Relaxed structures: Pmn21 WTe2(001) on R-3 CaSnO3(01-12)

3 cells of WTe2(001) on 2 of CaSnO3(01-12), with [010] along [01-1-1]; the film is strained by +4.9% and −4.5% in the plane and −0.5% along its normal. The learned potential PET-MAD placed the film on the substrate, for up to three pairs of terminations. DFT then relaxed up to 6 Å on each side of the interface, with the rest of the substrate held and the rest of the film rigid, and the same atoms of each slab alone.

The interface (20 Ca, 60 O, 20 Sn, 24 Te and 12 W atoms), relaxed in r2SCAN+rVV10:
136
Lattice="0 5.9958 0 -11.0071 0 0 0 0 46.08" pbc="T T F"
O -10.389 4.533 6.806
O -4.886 4.533 6.806
O -9.319 1.416 7.081
O -3.816 1.416 7.081
Ca -8.402 3.558 7.086
Ca -2.899 3.558 7.086
Sn -10.964 0.306 7.457
Sn -5.46 0.306 7.457
O -6.665 1.908 7.881
O -1.162 1.908 7.881
O -7.205 5.287 8.14
O -1.701 5.287 8.14
Sn -8.279 0.902 8.839
Sn -2.775 0.902 8.839
Ca -5.545 3.626 8.953
Ca -0.041 3.626 8.953
O -10.053 5.937 9.268
O -4.55 5.937 9.268
O -8.903 2.862 9.389
O -3.399 2.862 9.389
O -7.576 0.979 10.776
O -2.072 0.979 10.776
O -6.46 3.858 11.056
O -0.956 3.858 11.056
Ca -5.524 0.103 11.259
Ca -0.021 0.103 11.259
Sn -8.258 2.901 11.337
Sn -2.754 2.901 11.337
O -9.379 4.468 12.034
O -3.876 4.468 12.034
O -9.883 1.834 12.209
O -4.379 1.834 12.209
Sn -5.504 3.411 12.896
Sn 0 3.411 12.896
Ca -8.255 0.2 13.029
Ca -2.752 0.2 13.029
O -7.294 2.445 13.188
O -1.79 2.445 13.188
O -6.17 5.351 13.446
O -0.666 5.351 13.446
O -10.341 3.477 14.839
O -4.838 3.477 14.839
O -9.217 0.387 15.097
O -3.713 0.387 15.097
Ca -8.255 2.633 15.256
Ca -2.752 2.633 15.256
Sn -5.504 5.417 15.389
Sn 0 5.417 15.389
O -6.628 0.999 16.076
O -1.124 0.999 16.076
O -7.131 4.36 16.251
O -1.628 4.36 16.251
Sn -8.255 5.937 16.938
Sn -2.752 5.937 16.938
Ca -5.504 2.726 17.071
Ca 0 2.726 17.071
O -10.046 4.971 17.23
O -4.542 4.971 17.23
O -8.921 1.881 17.488
O -3.418 1.881 17.488
O -7.589 0.007 18.881
O -2.086 0.007 18.881
O -6.465 2.913 19.139
O -0.962 2.913 19.139
Ca -5.504 5.158 19.298
Ca 0 5.158 19.298
Sn -8.255 1.947 19.431
Sn -2.752 1.947 19.431
O -9.379 3.524 20.118
O -3.876 3.524 20.118
O -9.883 0.89 20.293
O -4.379 0.89 20.293
Sn -11.004 2.457 20.988
Sn -5.502 2.456 20.983
Ca -8.229 5.251 21.055
Ca -2.727 5.253 21.06
O -7.295 1.496 21.264
O -1.796 1.508 21.277
O -6.181 4.376 21.564
O -0.673 4.384 21.553
O -10.336 2.499 22.926
O -4.872 2.472 22.933
O -9.186 5.404 23.056
O -3.69 5.379 23.063
Ca -8.205 1.74 23.359
Ca -2.737 1.727 23.38
Sn -5.47 4.43 23.492
Sn -10.97 4.455 23.477
O -6.531 0.049 24.21
O -1.046 0.065 24.184
O -1.573 3.433 24.418
O -7.087 3.444 24.457
Sn -2.761 5.03 24.857
Sn -8.281 5.055 24.859
Ca -10.866 1.819 25.241
O -4.388 3.885 25.224
O -9.947 3.971 25.245
Ca -5.4 1.79 25.285
O -8.87 0.84 25.494
O -3.406 0.772 25.53
Te -1.314 4.976 28.036
Te -8.584 4.955 28.084
Te -4.978 4.983 28.051
Te -3.142 1.94 28.642
Te -10.465 1.938 28.671
Te -6.769 1.92 28.662
W -10.456 5.484 29.972
W -6.769 5.498 30.037
W -3.152 5.504 29.997
W -1.322 3.392 30.235
W -8.592 3.373 30.254
W -4.959 3.389 30.261
Te -8.633 0.941 31.581
Te -4.947 0.959 31.608
Te -1.293 0.95 31.551
Te -10.466 3.913 32.173
Te -6.786 3.899 32.227
Te -3.122 3.924 32.209
Te -10.456 0.834 35.191
Te -6.787 0.834 35.191
Te -3.118 0.834 35.191
Te -8.625 3.866 35.812
Te -4.956 3.866 35.812
Te -1.287 3.866 35.812
W -8.623 0.325 37.154
W -4.954 0.325 37.154
W -1.285 0.325 37.154
W -10.449 2.414 37.391
W -6.78 2.414 37.391
W -3.111 2.414 37.391
Te -10.452 4.859 38.748
Te -6.783 4.859 38.748
Te -3.114 4.859 38.748
Te -8.614 1.897 39.356
Te -4.945 1.897 39.356
Te -1.276 1.897 39.356

The strained slab of Pmn21 WTe2(001) alone (24 Te and 12 W atoms), relaxed in r2SCAN+rVV10:
36
Lattice="0 5.9958 0 -11.0071 0 0 0 0 25.6" pbc="T T F"
Te -8.595 4.849 7.158
Te -4.929 4.845 7.153
Te -1.262 4.849 7.153
Te -10.431 1.813 7.768
Te -6.761 1.81 7.763
Te -3.097 1.809 7.76
W -10.436 5.37 9.104
W -6.756 5.373 9.11
W -3.097 5.372 9.106
W -8.587 3.265 9.355
W -4.932 3.263 9.354
W -1.27 3.264 9.351
Te -8.598 0.828 10.681
Te -4.928 0.831 10.688
Te -1.262 0.829 10.682
Te -10.433 3.789 11.303
Te -6.761 3.789 11.313
Te -3.097 3.792 11.31
Te -10.432 0.684 14.296
Te -6.763 0.684 14.296
Te -3.094 0.684 14.296
Te -8.601 3.716 14.916
Te -4.932 3.716 14.916
Te -1.263 3.716 14.916
W -8.599 0.174 16.259
W -4.93 0.174 16.259
W -1.261 0.174 16.259
W -10.425 2.264 16.496
W -6.756 2.264 16.496
W -3.087 2.264 16.496
Te -10.428 4.708 17.852
Te -6.759 4.708 17.852
Te -3.09 4.708 17.852
Te -8.59 1.747 18.46
Te -4.921 1.747 18.46
Te -1.252 1.747 18.46
